Relaxed structures from a DFT study of Ag on Rh's site at the 1/2⟨110⟩ 60° dislocation in Rh (Fm-3m)

They can include metastable forms and reference structures, such as a clean host or a free molecule. Learned potentials proposed many of the starting structures, and made any amorphous part.

The defect in the dipole's cell (AgRh629), relaxed in PBEsol with the first 423 atoms held:
630
Lattice="40.6923 0 -0.6684 1.2043 26.2167 0.6924 0 0 8.0214" pbc="T T T"
Rh 19.523 1.009 -0.283
Rh 24.29 0.858 -0.246
Rh 25.884 3.016 -0.175
Rh 21.156 3.115 -0.21
Rh 22.783 5.244 -0.15
Rh 38.204 7.618 -0.202
Rh 30.61 3.037 -0.112
Rh 35.337 3.162 -0.056
Rh 27.461 5.187 -0.125
Rh 32.133 5.243 -0.098
Rh 36.815 5.379 -0.078
Rh 24.398 7.395 -0.107
Rh 29.011 7.377 -0.102
Rh 19.806 7.525 -0.113
Rh 33.62 7.463 -0.122
Rh 25.966 9.565 -0.075
Rh 21.406 9.667 -0.066
Rh 40.088 3.338 0.003
Rh 22.964 11.813 -0.026
Rh 23.121 18.385 0.141
Rh 2.021 7.829 0.24
Rh 22.22 22.829 0.285
Rh 23.88 24.935 0.37
Rh 0.868 5.543 0.703
Rh 2.701 1.299 0.774
Rh 7.524 1.367 0.937
Rh 4.237 3.482 0.891
Rh 17.13 1.117 1.041
Rh 12.33 1.321 1.006
Rh 9.119 3.534 1.036
Rh 40.47 7.722 1.049
Rh 21.91 0.917 1.071
Rh 23.523 3.05 1.142
Rh 18.78 3.206 1.115
Rh 13.991 3.427 1.091
Rh 5.761 5.64 1.101
Rh 28.246 3.013 1.191
Rh 25.124 5.201 1.198
Rh 29.797 5.202 1.227
Rh 20.435 5.313 1.179
Rh 34.471 5.305 1.249
Rh 15.682 5.508 1.171
Rh 10.679 5.668 1.161
Rh 22.096 7.448 1.227
Rh 26.704 7.371 1.234
Rh 31.317 7.41 1.23
Rh 35.918 7.533 1.186
Rh 17.535 7.624 1.223
Rh 13.092 7.872 1.235
Rh 32.972 3.09 1.255
Rh 37.709 3.246 1.306
Rh 39.172 5.462 1.281
Rh 8.712 7.89 1.279
Rh 23.683 9.601 1.267
Rh 28.251 9.561 1.252
Rh 19.139 9.757 1.275
Rh 14.644 9.988 1.295
Rh 10.167 10.113 1.344
Rh 25.233 11.763 1.299
Rh 20.701 11.896 1.32
Rh 16.198 12.118 1.341
Rh 4.257 7.856 1.431
Rh 5.706 10.07 1.444
Rh 7.198 12.293 1.428
Rh 11.697 12.292 1.371
Rh 22.263 14.033 1.359
Rh 17.765 14.255 1.383
Rh 13.247 14.443 1.402
Rh 8.709 14.504 1.432
Rh 19.325 16.389 1.43
Rh 14.805 16.59 1.442
Rh 2.382 25.305 1.436
Rh 2.685 12.212 1.54
Rh 4.172 14.444 1.496
Rh 5.676 16.668 1.478
Rh 10.244 16.691 1.451
Rh 20.916 18.511 1.486
Rh 16.405 18.732 1.489
Rh 7.199 18.879 1.478
Rh 11.812 18.861 1.483
Rh 22.987 20.644 1.546
Rh 18.137 20.854 1.539
Rh 4.077 21.012 1.474
Rh 13.427 21.012 1.526
Rh 8.749 21.069 1.501
Rh 5.6 23.218 1.488
Rh 7.151 25.407 1.544
Rh 1.209 9.975 1.613
Rh 19.818 22.943 1.608
Rh 15.054 23.141 1.586
Rh 10.326 23.24 1.551
Rh 11.919 25.398 1.622
Rh 21.478 25.03 1.687
Rh 16.687 25.248 1.658
Rh 0.304 1.219 2.051
Rh 1.797 3.434 2.077
Rh 5.11 1.342 2.204
Rh 9.931 1.367 2.315
Rh 6.673 3.512 2.323
Rh 3.327 5.594 2.303
Rh 24.29 0.858 2.428
Rh 19.523 1.009 2.391
Rh 14.732 1.227 2.363
Rh 16.392 3.313 2.441
Rh 11.568 3.517 2.406
Rh 25.884 3.016 2.499
Rh 21.156 3.115 2.464
Rh 22.783 5.244 2.524
Rh 27.461 5.187 2.549
Rh 18.073 5.403 2.511
Rh 13.223 5.612 2.504
Rh 8.193 5.663 2.482
Rh 38.204 7.618 2.472
Rh 30.61 3.037 2.562
Rh 35.337 3.162 2.617
Rh 32.133 5.243 2.576
Rh 36.815 5.379 2.596
Rh 24.398 7.395 2.567
Rh 29.011 7.377 2.572
Rh 19.806 7.525 2.561
Rh 33.62 7.463 2.552
Rh 15.296 7.746 2.563
Rh 10.905 7.923 2.589
Rh 25.966 9.565 2.599
Rh 21.406 9.667 2.608
Rh 16.886 9.868 2.619
Rh 22.964 11.813 2.648
Rh 40.088 3.338 2.677
Rh 6.492 7.859 2.666
Rh 7.936 10.096 2.723
Rh 12.404 10.082 2.652
Rh 18.446 12.002 2.666
Rh 13.949 12.223 2.691
Rh 9.446 12.31 2.731
Rh 20.013 14.139 2.709
Rh 15.511 14.36 2.73
Rh 4.946 12.263 2.812
Rh 6.442 14.485 2.795
Rh 10.978 14.492 2.751
Rh 21.568 16.268 2.755
Rh 17.072 16.499 2.775
Rh 7.96 16.694 2.798
Rh 12.528 16.655 2.783
Rh 23.121 18.385 2.815
Rh 18.676 18.633 2.826
Rh 4.893 18.845 2.82
Rh 14.114 18.809 2.823
Rh 9.506 18.885 2.816
Rh 6.413 21.054 2.822
Rh 3.238 23.165 2.794
Rh 4.764 25.371 2.82
Rh 2.021 7.829 2.913
Rh 3.464 10.04 2.855
Rh 20.527 20.749 2.879
Rh 15.775 20.943 2.871
Rh 11.086 21.055 2.852
Rh 17.43 23.051 2.935
Rh 7.963 23.243 2.859
Rh 12.687 23.206 2.908
Rh 9.538 25.418 2.928
Rh 22.22 22.829 2.959
Rh 23.88 24.935 3.044
Rh 19.08 25.14 3.009
Rh 14.3 25.339 2.979
Rh 2.701 1.299 3.447
Rh 0.868 5.543 3.376
Rh 7.524 1.367 3.611
Rh 4.237 3.482 3.565
Rh 21.91 0.917 3.744
Rh 17.13 1.117 3.714
Rh 12.33 1.321 3.679
Rh 9.119 3.534 3.71
Rh 40.47 7.722 3.722
Rh 23.523 3.05 3.816
Rh 18.78 3.206 3.788
Rh 13.991 3.427 3.765
Rh 15.682 5.508 3.845
Rh 5.761 5.64 3.775
Rh 10.679 5.668 3.835
Rh 28.247 3.013 3.864
Rh 32.972 3.09 3.929
Rh 25.124 5.201 3.871
Rh 29.797 5.202 3.901
Rh 20.435 5.313 3.852
Rh 34.471 5.305 3.923
Rh 22.096 7.448 3.901
Rh 26.704 7.371 3.908
Rh 31.317 7.41 3.904
Rh 35.918 7.533 3.86
Rh 17.535 7.624 3.897
Rh 13.092 7.872 3.909
Rh 23.683 9.601 3.941
Rh 28.251 9.561 3.926
Rh 19.139 9.757 3.949
Rh 37.709 3.246 3.98
Rh 39.172 5.462 3.955
Rh 8.712 7.89 3.953
Rh 14.644 9.988 3.969
Rh 10.167 10.113 4.018
Rh 25.233 11.763 3.972
Rh 20.7 11.896 3.994
Rh 16.198 12.118 4.015
Rh 11.697 12.292 4.044
Rh 22.263 14.033 4.033
Rh 4.257 7.856 4.105
Rh 5.706 10.07 4.117
Rh 7.198 12.293 4.102
Rh 17.765 14.255 4.057
Rh 13.247 14.443 4.076
Rh 8.709 14.504 4.106
Rh 19.325 16.389 4.104
Rh 14.805 16.59 4.116
Rh 10.244 16.691 4.125
Rh 4.077 21.012 4.148
Rh 2.382 25.305 4.11
Rh 2.685 12.212 4.213
Rh 4.172 14.444 4.17
Rh 5.676 16.668 4.152
Rh 20.916 18.511 4.16
Rh 16.405 18.732 4.162
Rh 7.199 18.879 4.152
Rh 11.812 18.861 4.156
Rh 22.987 20.644 4.22
Rh 18.137 20.854 4.213
Rh 13.427 21.012 4.2
Rh 8.749 21.069 4.175
Rh 5.6 23.218 4.161
Rh 10.326 23.24 4.225
Rh 7.151 25.407 4.217
Rh 1.209 9.975 4.286
Rh 19.818 22.943 4.282
Rh 15.054 23.141 4.26
Rh 16.687 25.248 4.332
Rh 11.919 25.398 4.295
Rh 21.478 25.03 4.36
Rh 0.304 1.219 4.725
Rh 1.797 3.434 4.751
Rh 5.11 1.342 4.877
Rh 14.732 1.227 5.036
Rh 9.931 1.367 4.989
Rh 6.672 3.512 4.996
Rh 3.327 5.594 4.977
Rh 24.29 0.858 5.102
Rh 19.523 1.009 5.065
Rh 21.156 3.115 5.138
Rh 16.392 3.313 5.115
Rh 11.568 3.517 5.079
Rh 38.204 7.618 5.146
Rh 25.884 3.016 5.173
Rh 30.61 3.037 5.236
Rh 22.783 5.244 5.198
Rh 27.461 5.187 5.223
Rh 32.133 5.243 5.25
Rh 18.073 5.403 5.184
Rh 13.223 5.612 5.177
Rh 8.193 5.663 5.156
Rh 24.398 7.395 5.241
Rh 29.011 7.377 5.246
Rh 19.806 7.525 5.234
Rh 33.62 7.463 5.226
Rh 15.296 7.746 5.237
Rh 35.337 3.162 5.291
Rh 40.088 3.338 5.35
Rh 36.815 5.379 5.27
Rh 6.492 7.859 5.34
Rh 10.905 7.923 5.263
Rh 25.966 9.565 5.272
Rh 21.406 9.667 5.282
Rh 16.886 9.868 5.293
Rh 12.404 10.082 5.325
Rh 22.964 11.813 5.321
Rh 18.446 12.002 5.34
Rh 7.936 10.096 5.397
Rh 13.949 12.223 5.365
Rh 9.446 12.31 5.404
Rh 20.013 14.139 5.382
Rh 15.511 14.36 5.403
Rh 10.978 14.492 5.425
Rh 21.568 16.268 5.429
Rh 17.072 16.499 5.448
Rh 3.464 10.04 5.529
Rh 4.946 12.263 5.486
Rh 6.442 14.485 5.469
Rh 7.96 16.694 5.472
Rh 12.528 16.655 5.456
Rh 23.121 18.385 5.488
Rh 18.676 18.633 5.5
Rh 4.893 18.845 5.494
Rh 14.114 18.809 5.497
Rh 9.506 18.885 5.49
Rh 15.775 20.943 5.544
Rh 6.413 21.054 5.496
Rh 11.086 21.055 5.526
Rh 3.238 23.165 5.468
Rh 7.963 23.243 5.533
Rh 4.764 25.371 5.494
Rh 2.021 7.829 5.587
Rh 20.527 20.749 5.552
Rh 22.22 22.829 5.633
Rh 17.43 23.051 5.608
Rh 12.687 23.206 5.582
Rh 9.538 25.418 5.602
Rh 23.88 24.935 5.718
Rh 19.08 25.14 5.682
Rh 14.3 25.339 5.653
Rh 0.868 5.543 6.05
Rh 2.701 1.299 6.121
Rh 4.237 3.482 6.239
Rh 7.524 1.367 6.284
Rh 21.91 0.917 6.418
Rh 17.13 1.117 6.388
Rh 12.33 1.321 6.353
Rh 13.991 3.427 6.438
Rh 9.119 3.534 6.383
Rh 5.761 5.64 6.449
Rh 40.47 7.722 6.396
Rh 23.523 3.05 6.489
Rh 28.247 3.013 6.538
Rh 18.78 3.206 6.462
Rh 25.124 5.201 6.545
Rh 20.435 5.313 6.526
Rh 15.682 5.508 6.518
Rh 10.679 5.668 6.509
Rh 35.918 7.533 6.533
Rh 32.972 3.09 6.603
Rh 29.797 5.202 6.575
Rh 34.471 5.305 6.596
Rh 39.172 5.462 6.629
Rh 22.096 7.448 6.574
Rh 26.704 7.371 6.581
Rh 31.317 7.41 6.577
Rh 17.535 7.624 6.571
Rh 8.712 7.89 6.627
Rh 13.092 7.872 6.583
Rh 23.683 9.601 6.614
Rh 28.251 9.561 6.599
Rh 19.139 9.757 6.622
Rh 14.644 9.988 6.643
Rh 25.233 11.763 6.646
Rh 37.709 3.246 6.654
Rh 10.167 10.113 6.691
Rh 20.701 11.896 6.667
Rh 16.198 12.118 6.689
Rh 11.697 12.292 6.718
Rh 22.263 14.033 6.706
Rh 17.765 14.255 6.731
Rh 4.257 7.856 6.778
Rh 5.706 10.071 6.791
Rh 7.198 12.293 6.775
Rh 4.172 14.444 6.843
Rh 13.247 14.443 6.75
Rh 8.709 14.504 6.78
Rh 19.325 16.389 6.778
Rh 14.805 16.59 6.79
Rh 5.676 16.668 6.826
Rh 10.244 16.691 6.799
Rh 20.916 18.511 6.834
Rh 16.405 18.732 6.836
Rh 7.199 18.879 6.826
Rh 11.812 18.861 6.83
Rh 4.077 21.012 6.821
Rh 8.749 21.069 6.848
Rh 5.6 23.218 6.835
Rh 2.382 25.305 6.784
Rh 2.685 12.212 6.887
Rh 22.987 20.644 6.893
Rh 18.137 20.854 6.886
Rh 13.427 21.012 6.874
Rh 15.054 23.141 6.934
Rh 10.326 23.24 6.898
Rh 7.151 25.407 6.891
Rh 1.209 9.975 6.96
Rh 19.818 22.943 6.956
Rh 21.478 25.03 7.035
Rh 16.687 25.248 7.006
Rh 11.919 25.398 6.969
Rh 0.304 1.219 7.398
Rh 1.797 3.434 7.424
Rh 5.11 1.342 7.551
Rh 14.732 1.227 7.71
Rh 9.931 1.367 7.662
Rh 6.672 3.512 7.67
Rh 3.327 5.594 7.651
Rh 16.392 3.313 7.788
Rh 11.568 3.517 7.753
Rh 8.193 5.663 7.829
Rh 18.073 5.403 7.858
Rh 13.223 5.612 7.851
Rh 15.296 7.746 7.911
Rh 10.905 7.924 7.936
Rh 6.492 7.859 8.014
Rh 16.886 9.868 7.967
Rh 12.404 10.082 7.999
Rh 18.446 12.002 8.014
Rh 13.949 12.223 8.038
Rh 7.936 10.096 8.07
Rh 9.446 12.31 8.078
Rh 20.013 14.139 8.057
Rh 15.511 14.36 8.078
Rh 6.442 14.485 8.143
Rh 10.978 14.492 8.1
Rh 21.568 16.268 8.102
Rh 17.072 16.499 8.123
Rh 7.96 16.694 8.146
Rh 12.528 16.655 8.131
Rh 3.238 23.165 8.142
Rh 3.464 10.04 8.202
Rh 4.946 12.263 8.16
Rh 18.676 18.633 8.174
Rh 4.893 18.845 8.168
Rh 14.114 18.809 8.171
Rh 9.506 18.885 8.164
Rh 20.527 20.749 8.227
Rh 15.775 20.943 8.219
Rh 6.413 21.054 8.171
Rh 11.086 21.055 8.2
Rh 7.963 23.243 8.207
Rh 4.764 25.371 8.168
Rh 17.43 23.051 8.283
Rh 12.687 23.206 8.256
Rh 14.3 25.339 8.327
Rh 9.538 25.418 8.276
Rh 19.08 25.14 8.357
Rh 39.641 9.876 -0.3
Rh 29.056 0.852 -0.171
Rh 35.099 9.697 -0.17
Rh 36.581 11.941 -0.232
Rh 33.527 14.038 -0.158
Rh 33.828 0.95 -0.064
Rh 30.534 9.587 -0.101
Rh 27.502 11.751 -0.055
Rh 32.038 11.808 -0.117
Rh 30.505 16.182 -0.06
Rh 38.602 1.126 0.006
Rh 24.514 13.964 0.007
Rh 29.013 13.961 -0.048
Rh 26.044 16.142 0.036
Rh 27.496 18.365 0.103
Rh 25.527 20.587 0.217
Rh 30.446 20.62 0.277
Rh 27.087 22.723 0.34
Rh 28.682 24.892 0.436
Rh 31.953 22.79 0.465
Rh 35.375 20.766 0.644
Rh 33.506 24.958 0.595
Rh 36.821 22.926 0.697
Rh 38.299 25.129 0.698
Rh 40.089 20.876 0.782
Rh 41.566 23.093 0.763
Rh 40.327 14.304 0.942
Rh 38.707 18.636 0.909
Rh 38.847 12.041 1.031
Rh 37.262 16.379 1.007
Rh 26.671 0.84 1.12
Rh 37.374 9.778 1.11
Rh 35.795 14.108 1.097
Ag 34.191 18.474 1.146
Rh 31.445 0.886 1.225
Rh 32.818 9.633 1.208
Rh 34.31 11.867 1.17
Rh 31.266 13.991 1.242
Rh 32.739 16.193 1.212
Rh 36.212 1.033 1.309
Rh 29.771 11.775 1.257
Rh 26.765 13.945 1.322
Rh 28.275 16.16 1.333
Rh 23.807 16.173 1.4
Rh 29.72 18.4 1.394
Rh 1.114 16.555 1.548
Rh 25.306 18.331 1.464
Rh 2.592 18.791 1.498
Rh 28.01 20.593 1.571
Rh 24.64 22.739 1.644
Rh 32.833 20.71 1.74
Rh 29.527 22.75 1.724
Rh 26.277 24.89 1.734
Rh 31.095 24.919 1.84
Rh 34.405 22.822 1.959
Rh 35.904 25.037 1.994
Rh 37.724 20.792 2.089
Rh 39.195 23.008 2.073
Rh 40.69 25.222 2.068
Rh 40.992 18.721 2.195
Rh 41.112 12.136 2.287
Rh 39.533 16.47 2.271
Rh 36.472 18.516 2.342
Rh 39.64 9.876 2.374
Rh 36.582 11.94 2.441
Rh 38.061 14.207 2.352
Rh 29.057 0.85 2.503
Rh 35.099 9.696 2.504
Rh 33.527 14.035 2.518
Rh 35.012 16.234 2.456
Rh 33.827 0.949 2.61
Rh 30.534 9.586 2.572
Rh 27.502 11.751 2.618
Rh 32.038 11.807 2.558
Rh 29.015 13.964 2.626
Rh 30.506 16.189 2.615
Rh 38.599 1.123 2.679
Rh 24.514 13.964 2.68
Rh 26.045 16.142 2.71
Rh 31.924 18.423 2.68
Rh 3.394 16.62 2.843
Rh 27.497 18.365 2.779
Rh 1.74 20.95 2.8
Rh 1.902 14.384 2.884
Rh 25.527 20.588 2.891
Rh 30.424 20.625 2.954
Rh 27.086 22.723 3.014
Rh 28.681 24.892 3.111
Rh 31.964 22.784 3.152
Rh 35.325 20.696 3.313
Rh 33.507 24.959 3.269
Rh 36.808 22.912 3.372
Rh 41.565 23.092 3.436
Rh 38.299 25.128 3.372
Rh 40.089 20.877 3.455
Rh 40.327 14.304 3.615
Rh 38.709 18.635 3.582
Rh 38.847 12.039 3.705
Rh 37.269 16.371 3.684
Rh 26.671 0.839 3.794
Rh 37.374 9.779 3.785
Rh 34.309 11.862 3.844
Rh 35.797 14.1 3.774
Rh 31.444 0.886 3.9
Rh 32.818 9.632 3.882
Rh 29.768 11.77 3.931
Rh 31.266 13.992 3.917
Rh 32.75 16.217 3.874
Rh 34.179 18.415 3.856
Rh 36.21 1.032 3.983
Rh 26.766 13.945 3.995
Rh 28.275 16.158 4.007
Rh 23.808 16.173 4.074
Rh 25.305 18.331 4.137
Rh 29.712 18.4 4.071
Rh 1.115 16.555 4.221
Rh 2.593 18.791 4.172
Rh 28.006 20.595 4.247
Rh 24.64 22.739 4.318
Rh 32.864 20.657 4.402
Rh 29.529 22.749 4.4
Rh 26.277 24.889 4.408
Rh 31.097 24.914 4.512
Rh 34.406 22.815 4.631
Rh 39.192 23.008 4.745
Rh 35.903 25.032 4.667
Rh 40.69 25.222 4.742
Rh 37.731 20.792 4.764
Rh 39.537 16.469 4.945
Rh 40.982 18.721 4.869
Rh 39.641 9.876 5.048
Rh 41.112 12.136 4.961
Rh 38.065 14.206 5.026
Rh 36.441 18.526 4.997
Rh 36.579 11.953 5.116
Rh 35.008 16.267 5.115
Rh 29.056 0.853 5.177
Rh 30.534 9.586 5.246
Rh 35.1 9.697 5.178
Rh 32.038 11.81 5.23
Rh 33.526 14.038 5.191
Rh 33.827 0.949 5.284
Rh 27.502 11.751 5.293
Rh 29.015 13.963 5.3
Rh 30.508 16.185 5.289
Rh 31.949 18.409 5.327
Rh 38.6 1.124 5.353
Rh 24.514 13.964 5.354
Rh 26.045 16.143 5.383
Rh 3.394 16.62 5.517
Rh 27.504 18.363 5.451
Rh 1.741 20.949 5.474
Rh 1.902 14.383 5.558
Rh 25.525 20.588 5.564
Rh 30.432 20.618 5.625
Rh 27.087 22.723 5.688
Rh 31.967 22.773 5.823
Rh 28.683 24.892 5.785
Rh 33.506 24.957 5.941
Rh 35.339 20.71 6.004
Rh 36.812 22.916 6.044
Rh 38.301 25.13 6.045
Rh 40.091 20.879 6.128
Rh 41.567 23.093 6.11
Rh 40.327 14.304 6.29
Rh 38.708 18.637 6.254
Rh 38.847 12.039 6.379
Rh 35.796 14.107 6.444
Rh 37.271 16.37 6.352
Rh 26.671 0.84 6.468
Rh 37.374 9.778 6.457
Rh 34.309 11.865 6.518
Rh 34.21 18.419 6.464
Rh 31.445 0.885 6.572
Rh 32.817 9.633 6.556
Rh 29.769 11.77 6.604
Rh 31.267 13.991 6.59
Rh 32.752 16.219 6.561
Rh 36.211 1.033 6.657
Rh 26.765 13.944 6.669
Rh 23.808 16.173 6.747
Rh 28.273 16.156 6.68
Rh 29.712 18.396 6.746
Rh 25.306 18.331 6.812
Rh 2.593 18.791 6.845
Rh 1.116 16.555 6.895
Rh 28.008 20.594 6.92
Rh 24.64 22.739 6.992
Rh 32.88 20.652 7.088
Rh 29.531 22.747 7.073
Rh 26.277 24.89 7.082
Rh 31.094 24.92 7.184
Rh 34.398 22.825 7.302
Rh 35.903 25.035 7.341
Rh 37.739 20.798 7.438
Rh 39.199 23.012 7.418
Rh 40.691 25.223 7.416
Rh 40.991 18.721 7.543
Rh 41.112 12.136 7.635
Rh 39.534 16.471 7.619
Rh 38.062 14.208 7.7
Rh 36.472 18.532 7.651
Rh 35.019 16.252 7.778
Rh 31.927 18.4 7.975
Rh 1.74 20.95 8.147
Rh 1.903 14.384 8.231
Rh 3.394 16.62 8.191
